Relaxed structures from a DFT study of these cases:
- H2 adsorbed on TiN(111), with a full layer of O in the places of the next N, and H on one O in three, carrying the product of Mo(CO)6 → Mo(CO)5* + CO
- the reaction Mo(CO)5* + H2 → Mo(CO)5(H2) (which leaves the surface) on TiN(111), with a full layer of O in the places of the next N, and H on one O in three, carrying the product of Mo(CO)6 → Mo(CO)5* + CO
- the reaction Mo(CO)5* + H2 → MoH(CO)5* + H* (with that H on an atom that held the fragment) on TiN(111), with a full layer of O in the places of the next N, and H on one O in three, carrying the product of Mo(CO)6 → Mo(CO)5* + CO
- the reaction Mo(CO)5* + H2 → Mo(CO)4(H2)* + CO on TiN(111), with a full layer of O in the places of the next N, and H on one O in three, carrying the product of Mo(CO)6 → Mo(CO)5* + CO

They can include metastable forms and reference structures, such as a clean host or a free molecule. Learned potentials proposed many of the starting structures, and made any amorphous part.

A slab (C5H6MoN36O29Ti48), relaxed in r2SCAN+rVV10 with the first 48 atoms held:
125
Lattice="10.3475 0 0 -5.1737 8.9612 0 0 0 30" pbc="T T F"
O 1.725 0 6
O 6.898 0 6
O -0.862 1.494 6
O 4.312 1.494 6
O 1.725 2.987 6
O 6.898 2.987 6
O -0.862 4.481 6
O 4.312 4.481 6
O -3.449 5.974 6
O 1.725 5.974 6
O -0.862 7.468 6
O 4.312 7.468 6
Ti 3.449 0 6.95
Ti 8.623 0 6.95
Ti 0.862 1.494 6.95
Ti 6.036 1.494 6.95
Ti -1.725 2.987 6.95
Ti 3.449 2.987 6.95
Ti 0.862 4.481 6.95
Ti 6.036 4.481 6.95
Ti -1.725 5.974 6.95
Ti 3.449 5.974 6.95
Ti -4.312 7.468 6.95
Ti 0.862 7.468 6.95
N 0 0 8.17
N 5.174 0 8.17
N 2.587 1.494 8.17
N 7.761 1.494 8.17
N 0 2.987 8.17
N 5.174 2.987 8.17
N -2.587 4.481 8.17
N 2.587 4.481 8.17
N 0 5.974 8.17
N 5.174 5.974 8.17
N -2.587 7.468 8.17
N 2.587 7.468 8.17
Ti 1.725 0 9.389
Ti 6.898 0 9.389
Ti -0.862 1.494 9.389
Ti 4.312 1.494 9.389
Ti 1.725 2.987 9.389
Ti 6.898 2.987 9.389
Ti -0.862 4.481 9.389
Ti 4.312 4.481 9.389
Ti -3.449 5.974 9.389
Ti 1.725 5.974 9.389
Ti -0.862 7.468 9.389
Ti 4.312 7.468 9.389
N 0.863 1.497 10.614
N 6.034 1.497 10.611
N -1.717 2.986 10.611
N 3.451 2.985 10.614
N 0.86 4.477 10.612
N 6.031 4.475 10.61
N -1.726 5.981 10.611
N 3.444 5.974 10.614
N -4.308 7.467 10.612
N 0.866 7.469 10.613
N -1.728 8.96 10.613
N 3.449 8.956 10.612
Ti 0.005 0.001 11.836
Ti 5.17 0.003 11.836
Ti 2.586 1.495 11.844
Ti 7.76 1.491 11.823
Ti -2.588 4.481 11.82
Ti 2.584 4.471 11.843
Ti 0 5.975 11.829
Ti 5.171 5.975 11.827
Ti 2.587 7.466 11.848
Ti 0.007 2.984 11.855
Ti 5.17 2.984 11.853
Ti -2.587 7.472 11.852
N -0.858 1.5 13.063
N 4.315 1.504 13.074
N 1.714 2.983 13.08
N 6.884 2.985 13.055
N -0.856 4.471 13.06
N 4.314 4.468 13.068
N -3.442 5.986 13.059
N 1.731 5.983 13.07
N -0.873 7.464 13.065
N 4.296 7.464 13.066
N 1.732 8.949 13.065
N -3.445 8.953 13.071
Ti 3.485 0.056 14.242
Ti 6.076 1.422 14.247
Ti 8.539 2.985 14.234
Ti 6.076 4.55 14.235
Ti -1.686 5.9 14.25
Ti 5.954 7.464 14.244
Ti 8.662 0.068 14.253
Ti 0.898 1.431 14.251
Ti 3.375 2.981 14.264
Ti 0.905 4.547 14.254
Ti 3.489 5.899 14.259
Ti 0.782 7.463 14.254
O 7.759 4.476 15.25
O 5.18 0.003 15.252
O 7.761 1.495 15.256
O 2.582 4.477 15.274
O -0.005 5.972 15.258
O 5.176 5.969 15.256
O 5.17 8.956 15.253
O 2.587 1.466 15.377
O -0.028 2.998 15.359
O 5.203 2.997 15.356
O -2.592 7.453 15.365
O 2.586 7.466 15.384
H -0.103 3.073 16.318
H 5.292 3.077 16.315
H -2.598 7.492 16.332
H 2.584 7.464 16.349
Mo 2.59 1.237 17.757
C -1.118 8.747 17.845
C -4.147 8.841 17.848
C 1.275 2.748 18.031
C 4.035 2.609 18.05
O -0.293 7.991 18.089
O 5.344 8.13 18.112
O 4.849 3.382 18.314
O 0.545 3.6 18.29
C 2.571 1.057 19.705
O 2.559 0.951 20.85
H 7.548 4.332 22.775
H 6.958 4.491 23.195

A slab (C5H6MoN36O29Ti48), relaxed in r2SCAN+rVV10 with the first 48 atoms held:
125
Lattice="10.3475 0 0 -5.1737 8.9612 0 0 0 30" pbc="T T F"
O 1.725 0 6
O 6.898 0 6
O -0.862 1.494 6
O 4.312 1.494 6
O 1.725 2.987 6
O 6.898 2.987 6
O -0.862 4.481 6
O 4.312 4.481 6
O -3.449 5.974 6
O 1.725 5.974 6
O -0.862 7.468 6
O 4.312 7.468 6
Ti 3.449 0 6.95
Ti 8.623 0 6.95
Ti 0.862 1.494 6.95
Ti 6.036 1.494 6.95
Ti -1.725 2.987 6.95
Ti 3.449 2.987 6.95
Ti 0.862 4.481 6.95
Ti 6.036 4.481 6.95
Ti -1.725 5.974 6.95
Ti 3.449 5.974 6.95
Ti -4.312 7.468 6.95
Ti 0.862 7.468 6.95
N 0 0 8.17
N 5.174 0 8.17
N 2.587 1.494 8.17
N 7.761 1.494 8.17
N 0 2.987 8.17
N 5.174 2.987 8.17
N -2.587 4.481 8.17
N 2.587 4.481 8.17
N 0 5.974 8.17
N 5.174 5.974 8.17
N -2.587 7.468 8.17
N 2.587 7.468 8.17
Ti 1.725 0 9.389
Ti 6.898 0 9.389
Ti -0.862 1.494 9.389
Ti 4.312 1.494 9.389
Ti 1.725 2.987 9.389
Ti 6.898 2.987 9.389
Ti -0.862 4.481 9.389
Ti 4.312 4.481 9.389
Ti -3.449 5.974 9.389
Ti 1.725 5.974 9.389
Ti -0.862 7.468 9.389
Ti 4.312 7.468 9.389
N 0.863 1.497 10.614
N 6.034 1.497 10.611
N -1.717 2.986 10.611
N 3.451 2.985 10.615
N 0.861 4.477 10.612
N 6.031 4.475 10.61
N -1.726 5.981 10.61
N 3.444 5.974 10.614
N -4.308 7.467 10.612
N 0.866 7.47 10.612
N -1.728 8.96 10.614
N 3.449 8.956 10.612
Ti 0.005 0.001 11.836
Ti 5.17 0.003 11.836
Ti 2.586 1.494 11.844
Ti 7.76 1.492 11.823
Ti -2.588 4.481 11.819
Ti 2.584 4.471 11.844
Ti 0.001 5.975 11.829
Ti 5.171 5.975 11.828
Ti 2.588 7.465 11.848
Ti 0.007 2.984 11.855
Ti 5.17 2.984 11.853
Ti -2.587 7.471 11.852
N -0.858 1.5 13.063
N 4.314 1.504 13.074
N 1.714 2.983 13.08
N 6.884 2.985 13.055
N -0.855 4.472 13.059
N 4.314 4.468 13.069
N -3.443 5.985 13.059
N 1.731 5.983 13.07
N -0.873 7.464 13.065
N 4.297 7.463 13.066
N 1.731 8.949 13.063
N -3.445 8.953 13.072
Ti 3.486 0.056 14.242
Ti 8.662 0.066 14.249
Ti 6.075 1.422 14.245
Ti 8.54 2.985 14.232
Ti 6.077 4.55 14.236
Ti -1.686 5.899 14.248
Ti 5.953 7.464 14.245
Ti 0.897 1.431 14.253
Ti 3.374 2.98 14.264
Ti 0.905 4.546 14.253
Ti 3.488 5.899 14.262
Ti 0.782 7.463 14.254
O 7.759 4.475 15.25
O 5.182 0.003 15.253
O 7.761 1.496 15.255
O 2.582 4.476 15.274
O -0.005 5.972 15.258
O 5.177 5.968 15.256
O 5.169 8.956 15.256
O 2.587 1.464 15.377
O -0.029 3 15.358
O 5.203 2.996 15.357
O -2.59 7.45 15.363
O 2.586 7.469 15.381
H -0.108 3.082 16.317
H 5.284 3.072 16.316
H -2.593 7.487 16.33
H 2.583 7.502 16.347
H 7.719 0.473 17.555
Mo 2.595 1.215 17.76
C -1.102 8.733 17.842
C -4.093 8.771 17.849
C 1.23 2.676 18.04
C 4.01 2.622 18.054
O -0.294 7.96 18.086
O 5.434 8.016 18.107
H 7.74 0.041 18.162
O 4.807 3.411 18.322
O 0.461 3.494 18.299
C 2.587 1.03 19.705
O 2.581 0.924 20.851

A slab (C5H4MoN36O29Ti48), relaxed in r2SCAN+rVV10 with the first 48 atoms held:
123
Lattice="10.3475 0 0 -5.1737 8.9612 0 0 0 30" pbc="T T F"
O 1.725 0 6
O 6.898 0 6
O -0.862 1.494 6
O 4.312 1.494 6
O 1.725 2.987 6
O 6.898 2.987 6
O -0.862 4.481 6
O 4.312 4.481 6
O -3.449 5.974 6
O 1.725 5.974 6
O -0.862 7.468 6
O 4.312 7.468 6
Ti 3.449 0 6.95
Ti 8.623 0 6.95
Ti 0.862 1.494 6.95
Ti 6.036 1.494 6.95
Ti -1.725 2.987 6.95
Ti 3.449 2.987 6.95
Ti 0.862 4.481 6.95
Ti 6.036 4.481 6.95
Ti -1.725 5.974 6.95
Ti 3.449 5.974 6.95
Ti -4.312 7.468 6.95
Ti 0.862 7.468 6.95
N 0 0 8.17
N 5.174 0 8.17
N 2.587 1.494 8.17
N 7.761 1.494 8.17
N 0 2.987 8.17
N 5.174 2.987 8.17
N -2.587 4.481 8.17
N 2.587 4.481 8.17
N 0 5.974 8.17
N 5.174 5.974 8.17
N -2.587 7.468 8.17
N 2.587 7.468 8.17
Ti 1.725 0 9.389
Ti 6.898 0 9.389
Ti -0.862 1.494 9.389
Ti 4.312 1.494 9.389
Ti 1.725 2.987 9.389
Ti 6.898 2.987 9.389
Ti -0.862 4.481 9.389
Ti 4.312 4.481 9.389
Ti -3.449 5.974 9.389
Ti 1.725 5.974 9.389
Ti -0.862 7.468 9.389
Ti 4.312 7.468 9.389
N 0.863 1.497 10.614
N 6.034 1.497 10.611
N -1.717 2.986 10.611
N 3.451 2.985 10.614
N 0.86 4.477 10.612
N 6.031 4.475 10.61
N -1.726 5.981 10.61
N 3.444 5.974 10.614
N -4.308 7.467 10.612
N 0.866 7.469 10.612
N -1.728 8.96 10.613
N 3.449 8.956 10.612
Ti 0.005 0.001 11.837
Ti 5.17 0.003 11.836
Ti 2.586 1.495 11.844
Ti 7.76 1.491 11.823
Ti -2.588 4.482 11.82
Ti 2.584 4.471 11.844
Ti 0 5.975 11.828
Ti 5.171 5.975 11.828
Ti 2.588 7.465 11.848
Ti 0.007 2.984 11.855
Ti 5.17 2.985 11.853
Ti -2.587 7.472 11.852
N -0.858 1.5 13.064
N 4.315 1.504 13.074
N 1.714 2.983 13.08
N 6.884 2.985 13.055
N -0.856 4.472 13.059
N 4.314 4.468 13.069
N -3.443 5.986 13.059
N 1.731 5.983 13.069
N -0.873 7.464 13.064
N 4.297 7.464 13.067
N 1.732 8.948 13.065
N -3.445 8.953 13.072
Ti 3.485 0.056 14.241
Ti 6.076 1.421 14.246
Ti 8.539 2.985 14.233
Ti 6.077 4.55 14.236
Ti -1.685 5.9 14.249
Ti 5.954 7.464 14.246
Ti 8.662 0.068 14.253
Ti 0.898 1.431 14.253
Ti 3.375 2.981 14.264
Ti 0.905 4.546 14.253
Ti 3.489 5.899 14.259
Ti 0.782 7.463 14.252
O 7.759 4.476 15.25
O 5.181 0.003 15.25
O 7.761 1.495 15.255
O 2.582 4.477 15.274
O -0.005 5.972 15.258
O 5.176 5.969 15.256
O 5.17 8.956 15.255
O 2.587 1.466 15.377
O -0.029 3 15.357
O 5.203 2.995 15.357
O -2.589 7.453 15.366
O 2.586 7.466 15.384
H -0.109 3.081 16.316
H 5.283 3.071 16.316
H -2.59 7.494 16.332
H 2.581 7.464 16.349
Mo 2.595 1.236 17.758
C -4.1 8.798 17.849
C -1.066 8.791 17.844
C 1.223 2.69 18.038
C 3.985 2.669 18.049
O -0.223 8.059 18.095
O 5.407 8.067 18.109
O 0.456 3.509 18.298
O 4.763 3.475 18.317
C 2.59 1.047 19.704
O 2.586 0.939 20.849

A slab (C5H6MoN36O29Ti48), relaxed in r2SCAN+rVV10 with the first 48 atoms held:
125
Lattice="10.3475 0 0 -5.1737 8.9612 0 0 0 30" pbc="T T F"
O 1.725 0 6
O 6.898 0 6
O -0.862 1.494 6
O 4.312 1.494 6
O 1.725 2.987 6
O 6.898 2.987 6
O -0.862 4.481 6
O 4.312 4.481 6
O -3.449 5.974 6
O 1.725 5.974 6
O -0.862 7.468 6
O 4.312 7.468 6
Ti 3.449 0 6.95
Ti 8.623 0 6.95
Ti 0.862 1.494 6.95
Ti 6.036 1.494 6.95
Ti -1.725 2.987 6.95
Ti 3.449 2.987 6.95
Ti 0.862 4.481 6.95
Ti 6.036 4.481 6.95
Ti -1.725 5.974 6.95
Ti 3.449 5.974 6.95
Ti -4.312 7.468 6.95
Ti 0.862 7.468 6.95
N 0 0 8.17
N 5.174 0 8.17
N 2.587 1.494 8.17
N 7.761 1.494 8.17
N 0 2.987 8.17
N 5.174 2.987 8.17
N -2.587 4.481 8.17
N 2.587 4.481 8.17
N 0 5.974 8.17
N 5.174 5.974 8.17
N -2.587 7.468 8.17
N 2.587 7.468 8.17
Ti 1.725 0 9.389
Ti 6.898 0 9.389
Ti -0.862 1.494 9.389
Ti 4.312 1.494 9.389
Ti 1.725 2.987 9.389
Ti 6.898 2.987 9.389
Ti -0.862 4.481 9.389
Ti 4.312 4.481 9.389
Ti -3.449 5.974 9.389
Ti 1.725 5.974 9.389
Ti -0.862 7.468 9.389
Ti 4.312 7.468 9.389
N 0.863 1.497 10.614
N 6.034 1.497 10.611
N -1.717 2.986 10.611
N 3.451 2.985 10.614
N 0.86 4.477 10.612
N 6.031 4.475 10.61
N -1.726 5.981 10.611
N 3.445 5.974 10.613
N -4.308 7.467 10.612
N 0.866 7.469 10.612
N -1.728 8.96 10.614
N 3.449 8.956 10.612
Ti 0.005 0.001 11.837
Ti 5.17 0.003 11.836
Ti 2.586 1.494 11.843
Ti 7.76 1.491 11.823
Ti 2.584 4.47 11.842
Ti 7.759 4.481 11.82
Ti 0 5.975 11.828
Ti 5.171 5.975 11.828
Ti 2.588 7.466 11.848
Ti 0.007 2.985 11.855
Ti 5.17 2.985 11.853
Ti -2.588 7.472 11.852
N -0.859 1.5 13.064
N 4.315 1.504 13.074
N 1.714 2.983 13.08
N 6.884 2.985 13.055
N -0.856 4.472 13.06
N 4.315 4.468 13.068
N -3.443 5.986 13.06
N 1.73 5.983 13.068
N -0.873 7.464 13.064
N 4.297 7.465 13.066
N 1.732 8.948 13.065
N -3.445 8.953 13.072
Ti 3.484 0.056 14.241
Ti 6.076 1.422 14.245
Ti 8.539 2.985 14.233
Ti 6.076 4.551 14.237
Ti -1.685 5.9 14.249
Ti 5.954 7.463 14.246
Ti 8.662 0.068 14.257
Ti 0.897 1.432 14.252
Ti 3.375 2.982 14.263
Ti 0.905 4.547 14.254
Ti 3.488 5.901 14.254
Ti 0.783 7.464 14.253
O 5.18 0.003 15.251
O 7.761 1.496 15.256
O 2.583 4.478 15.274
O 7.759 4.476 15.25
O -0.004 5.972 15.259
O 5.174 5.968 15.257
O 5.171 8.957 15.256
O 2.587 1.468 15.377
O -0.029 3 15.357
O 5.203 2.994 15.357
O -2.589 7.453 15.366
O 2.586 7.465 15.377
H -0.109 3.078 16.316
H 5.284 3.065 16.316
H 2.58 7.42 16.343
H -2.589 7.491 16.333
H 2.758 5.88 17.738
Mo 2.595 1.249 17.757
C -1.067 8.803 17.846
C -4.095 8.805 17.851
C 1.218 2.697 18.042
C 3.98 2.686 18.048
O -0.227 8.068 18.101
O 5.416 8.07 18.113
H 2.341 6.326 18.166
O 0.448 3.511 18.309
O 4.754 3.497 18.319
C 2.593 1.068 19.703
O 2.59 0.963 20.849

A slab (C5H6MoN36O29Ti48), relaxed in r2SCAN+rVV10 with the first 48 atoms held:
125
Lattice="10.3475 0 0 -5.1737 8.9612 0 0 0 30" pbc="T T F"
O 1.725 0 6
O 6.898 0 6
O -0.862 1.494 6
O 4.312 1.494 6
O 1.725 2.987 6
O 6.898 2.987 6
O -0.862 4.481 6
O 4.312 4.481 6
O -3.449 5.974 6
O 1.725 5.974 6
O -0.862 7.468 6
O 4.312 7.468 6
Ti 3.449 0 6.95
Ti 8.623 0 6.95
Ti 0.862 1.494 6.95
Ti 6.036 1.494 6.95
Ti -1.725 2.987 6.95
Ti 3.449 2.987 6.95
Ti 0.862 4.481 6.95
Ti 6.036 4.481 6.95
Ti -1.725 5.974 6.95
Ti 3.449 5.974 6.95
Ti -4.312 7.468 6.95
Ti 0.862 7.468 6.95
N 0 0 8.17
N 5.174 0 8.17
N 2.587 1.494 8.17
N 7.761 1.494 8.17
N 0 2.987 8.17
N 5.174 2.987 8.17
N -2.587 4.481 8.17
N 2.587 4.481 8.17
N 0 5.974 8.17
N 5.174 5.974 8.17
N -2.587 7.468 8.17
N 2.587 7.468 8.17
Ti 1.725 0 9.389
Ti 6.898 0 9.389
Ti -0.862 1.494 9.389
Ti 4.312 1.494 9.389
Ti 1.725 2.987 9.389
Ti 6.898 2.987 9.389
Ti -0.862 4.481 9.389
Ti 4.312 4.481 9.389
Ti -3.449 5.974 9.389
Ti 1.725 5.974 9.389
Ti -0.862 7.468 9.389
Ti 4.312 7.468 9.389
N 0.862 1.496 10.615
N 6.034 1.496 10.612
N -1.718 2.985 10.611
N 3.451 2.984 10.614
N 0.86 4.476 10.61
N 6.03 4.475 10.61
N -1.728 5.981 10.611
N 3.445 5.976 10.613
N -4.308 7.467 10.613
N 0.866 7.47 10.612
N -1.728 8.96 10.614
N 3.451 8.957 10.613
Ti 0.008 0 11.844
Ti 5.169 0.001 11.836
Ti 2.584 1.491 11.844
Ti 7.758 1.49 11.827
Ti 2.584 4.473 11.836
Ti 7.759 4.477 11.819
Ti -0.001 5.974 11.823
Ti 5.169 5.974 11.829
Ti 2.589 7.469 11.848
Ti 0.006 2.985 11.853
Ti 5.171 2.985 11.851
Ti -2.588 7.475 11.855
N -0.855 1.5 13.069
N 4.315 1.499 13.072
N 1.711 2.983 13.074
N 6.882 2.986 13.059
N -0.855 4.468 13.055
N 4.318 4.472 13.064
N -3.447 5.982 13.059
N 1.73 5.984 13.063
N -0.873 7.467 13.063
N 4.297 7.468 13.07
N 1.734 8.949 13.067
N -3.442 8.953 13.08
Ti 6.078 1.422 14.246
Ti 3.38 2.989 14.24
Ti 8.54 2.987 14.234
Ti 0.902 4.548 14.247
Ti -1.683 5.902 14.232
Ti 0.782 7.467 14.247
Ti 3.483 0.059 14.255
Ti 8.666 0.07 14.264
Ti 0.904 1.431 14.265
Ti 6.079 4.55 14.25
Ti 3.492 5.907 14.254
Ti 5.956 7.471 14.251
O -2.585 4.48 15.25
O 7.761 1.496 15.256
O 2.576 4.485 15.253
O -0.005 5.97 15.255
O 5.175 5.968 15.258
O -5.171 8.957 15.274
O 0.003 8.958 15.256
O 2.61 1.507 15.378
O -0.025 3.006 15.358
O 5.187 2.991 15.363
O -2.587 7.433 15.358
O 2.583 7.464 15.381
H -0.137 3.036 16.316
H 5.151 2.969 16.329
H -2.623 7.319 16.317
H 2.551 7.443 16.346
H 0.896 6.473 17.558
C 4.809 1.046 17.847
Mo 2.831 1.641 17.76
C 3.325 3.647 17.841
C -2.901 8.683 18.043
O 5.875 0.719 18.103
C 0.899 2.146 18.052
O 3.581 4.734 18.086
H 1.27 6.708 18.159
O -0.184 2.437 18.317
O -3.209 7.604 18.301
C 2.997 1.735 19.705
O 3.095 1.785 20.851

A slab (C5H4MoN36O29Ti48), relaxed in r2SCAN+rVV10 with the first 48 atoms held:
123
Lattice="10.3475 0 0 -5.1737 8.9612 0 0 0 30" pbc="T T F"
O 1.725 0 6
O 6.898 0 6
O -0.862 1.494 6
O 4.312 1.494 6
O 1.725 2.987 6
O 6.898 2.987 6
O -0.862 4.481 6
O 4.312 4.481 6
O -3.449 5.974 6
O 1.725 5.974 6
O -0.862 7.468 6
O 4.312 7.468 6
Ti 3.449 0 6.95
Ti 8.623 0 6.95
Ti 0.862 1.494 6.95
Ti 6.036 1.494 6.95
Ti -1.725 2.987 6.95
Ti 3.449 2.987 6.95
Ti 0.862 4.481 6.95
Ti 6.036 4.481 6.95
Ti -1.725 5.974 6.95
Ti 3.449 5.974 6.95
Ti -4.312 7.468 6.95
Ti 0.862 7.468 6.95
N 0 0 8.17
N 5.174 0 8.17
N 2.587 1.494 8.17
N 7.761 1.494 8.17
N 0 2.987 8.17
N 5.174 2.987 8.17
N -2.587 4.481 8.17
N 2.587 4.481 8.17
N 0 5.974 8.17
N 5.174 5.974 8.17
N -2.587 7.468 8.17
N 2.587 7.468 8.17
Ti 1.725 0 9.389
Ti 6.898 0 9.389
Ti -0.862 1.494 9.389
Ti 4.312 1.494 9.389
Ti 1.725 2.987 9.389
Ti 6.898 2.987 9.389
Ti -0.862 4.481 9.389
Ti 4.312 4.481 9.389
Ti -3.449 5.974 9.389
Ti 1.725 5.974 9.389
Ti -0.862 7.468 9.389
Ti 4.312 7.468 9.389
N 0.863 1.497 10.614
N 6.034 1.496 10.612
N -1.717 2.986 10.611
N 3.452 2.986 10.614
N 0.86 4.478 10.613
N 6.032 4.474 10.61
N -1.726 5.98 10.611
N 3.444 5.974 10.613
N -4.307 7.467 10.611
N 0.865 7.469 10.614
N -1.727 8.96 10.613
N 3.448 8.955 10.611
Ti 0.004 0 11.832
Ti 5.169 0.003 11.84
Ti 2.587 1.494 11.842
Ti 7.76 1.49 11.824
Ti -2.585 4.48 11.822
Ti 2.584 4.472 11.842
Ti 0 5.974 11.833
Ti 5.171 5.974 11.825
Ti 2.586 7.466 11.848
Ti 0.006 2.985 11.853
Ti 5.17 2.984 11.853
Ti -2.587 7.472 11.852
N -0.86 1.501 13.062
N 4.314 1.504 13.076
N 1.715 2.986 13.077
N 6.887 2.984 13.057
N -0.855 4.47 13.065
N 4.315 4.47 13.066
N -3.442 5.985 13.057
N 1.729 5.983 13.071
N -0.874 7.465 13.069
N 4.295 7.464 13.063
N 1.73 8.948 13.067
N -3.442 8.951 13.068
Ti 3.484 0.058 14.249
Ti 0.897 1.432 14.238
Ti 6.075 1.421 14.249
Ti 8.539 2.987 14.242
Ti 6.075 4.552 14.233
Ti 5.953 7.464 14.239
Ti 8.66 0.068 14.251
Ti 3.377 2.983 14.26
Ti 0.903 4.548 14.258
Ti -1.686 5.901 14.251
Ti 3.488 5.9 14.256
Ti 0.78 7.467 14.259
O 5.172 8.954 15.245
O 5.177 0.004 15.263
O 7.763 1.493 15.257
O 2.585 4.478 15.269
O 7.756 4.476 15.251
O -0.005 5.972 15.26
O 5.176 5.971 15.255
O 2.578 1.48 15.372
O -0.019 2.982 15.366
O 5.205 3 15.352
O -2.602 7.453 15.365
O 2.587 7.467 15.384
H -0.041 2.967 16.331
H 5.313 3.06 16.31
H -2.627 7.468 16.331
H 2.591 7.469 16.349
Mo 2.533 1.396 17.746
C 0.754 0.329 17.865
C 1.61 3.213 17.93
C -1.467 8.687 17.904
C 4.237 2.406 18.059
O -0.763 7.816 18.146
O 1.161 4.24 18.174
O 4.983 8.719 18.165
O 5.202 2.972 18.344
C 2.426 1.309 19.697
O 2.362 1.257 20.844

A slab (C4H6MoN36O28Ti48), relaxed in r2SCAN+rVV10 with the first 48 atoms held:
123
Lattice="10.3475 0 0 -5.1737 8.9612 0 0 0 30" pbc="T T F"
O 1.725 0 6
O 6.898 0 6
O -0.862 1.494 6
O 4.312 1.494 6
O 1.725 2.987 6
O 6.898 2.987 6
O -0.862 4.481 6
O 4.312 4.481 6
O -3.449 5.974 6
O 1.725 5.974 6
O -0.862 7.468 6
O 4.312 7.468 6
Ti 3.449 0 6.95
Ti 8.623 0 6.95
Ti 0.862 1.494 6.95
Ti 6.036 1.494 6.95
Ti -1.725 2.987 6.95
Ti 3.449 2.987 6.95
Ti 0.862 4.481 6.95
Ti 6.036 4.481 6.95
Ti -1.725 5.974 6.95
Ti 3.449 5.974 6.95
Ti -4.312 7.468 6.95
Ti 0.862 7.468 6.95
N 0 0 8.17
N 5.174 0 8.17
N 2.587 1.494 8.17
N 7.761 1.494 8.17
N 0 2.987 8.17
N 5.174 2.987 8.17
N -2.587 4.481 8.17
N 2.587 4.481 8.17
N 0 5.974 8.17
N 5.174 5.974 8.17
N -2.587 7.468 8.17
N 2.587 7.468 8.17
Ti 1.725 0 9.389
Ti 6.898 0 9.389
Ti -0.862 1.494 9.389
Ti 4.312 1.494 9.389
Ti 1.725 2.987 9.389
Ti 6.898 2.987 9.389
Ti -0.862 4.481 9.389
Ti 4.312 4.481 9.389
Ti -3.449 5.974 9.389
Ti 1.725 5.974 9.389
Ti -0.862 7.468 9.389
Ti 4.312 7.468 9.389
N 0.862 1.496 10.614
N 6.035 1.497 10.612
N -1.718 2.986 10.611
N 3.452 2.985 10.614
N 0.86 4.477 10.612
N 6.032 4.475 10.611
N -1.726 5.98 10.611
N 3.444 5.974 10.613
N -4.307 7.467 10.611
N 0.865 7.47 10.613
N -1.727 8.96 10.613
N 3.448 8.956 10.612
Ti 0.003 -0.001 11.835
Ti 5.169 0.004 11.839
Ti 2.586 1.493 11.841
Ti 7.762 1.49 11.827
Ti -2.586 4.481 11.822
Ti 2.585 4.471 11.84
Ti 0 5.974 11.83
Ti 5.171 5.976 11.827
Ti 2.587 7.467 11.848
Ti 0.005 2.985 11.852
Ti 5.17 2.984 11.854
Ti -2.587 7.472 11.852
N -0.862 1.501 13.063
N 4.314 1.504 13.076
N 1.717 2.987 13.074
N 6.887 2.984 13.058
N -0.855 4.469 13.063
N 4.315 4.469 13.066
N -3.443 5.985 13.059
N 1.729 5.983 13.068
N -0.875 7.466 13.066
N 4.296 7.465 13.066
N 1.73 8.949 13.067
N -3.443 8.95 13.069
Ti 3.485 0.058 14.249
Ti 0.892 1.435 14.229
Ti 8.539 2.986 14.246
Ti 6.074 4.549 14.237
Ti -1.686 5.902 14.249
Ti 5.954 7.463 14.243
Ti 8.661 0.067 14.253
Ti 6.074 1.424 14.252
Ti 3.379 2.983 14.263
Ti 0.902 4.547 14.254
Ti 3.488 5.9 14.255
Ti 0.778 7.467 14.254
O 5.177 0.002 15.26
O 7.763 1.493 15.259
O 2.583 4.479 15.265
O 7.758 4.478 15.251
O -0.004 5.972 15.256
O 5.175 5.971 15.256
O 5.174 8.955 15.264
O 2.568 1.477 15.367
O -0.015 2.986 15.367
O 5.206 3 15.35
O -2.597 7.452 15.367
O 2.581 7.463 15.383
H -0.01 2.992 16.333
H 5.312 3.057 16.315
H 2.549 7.445 16.347
H -2.582 7.458 16.333
H 0.795 0.394 17.184
Mo 2.525 1.422 17.72
C 1.65 3.251 17.927
C -1.497 8.714 17.919
H 0.798 0.458 17.968
C 4.178 2.372 18.011
O 5.176 2.944 18.194
O 1.266 4.3 18.196
O -0.772 7.864 18.188
C 2.338 1.309 19.662
O 2.244 1.25 20.808
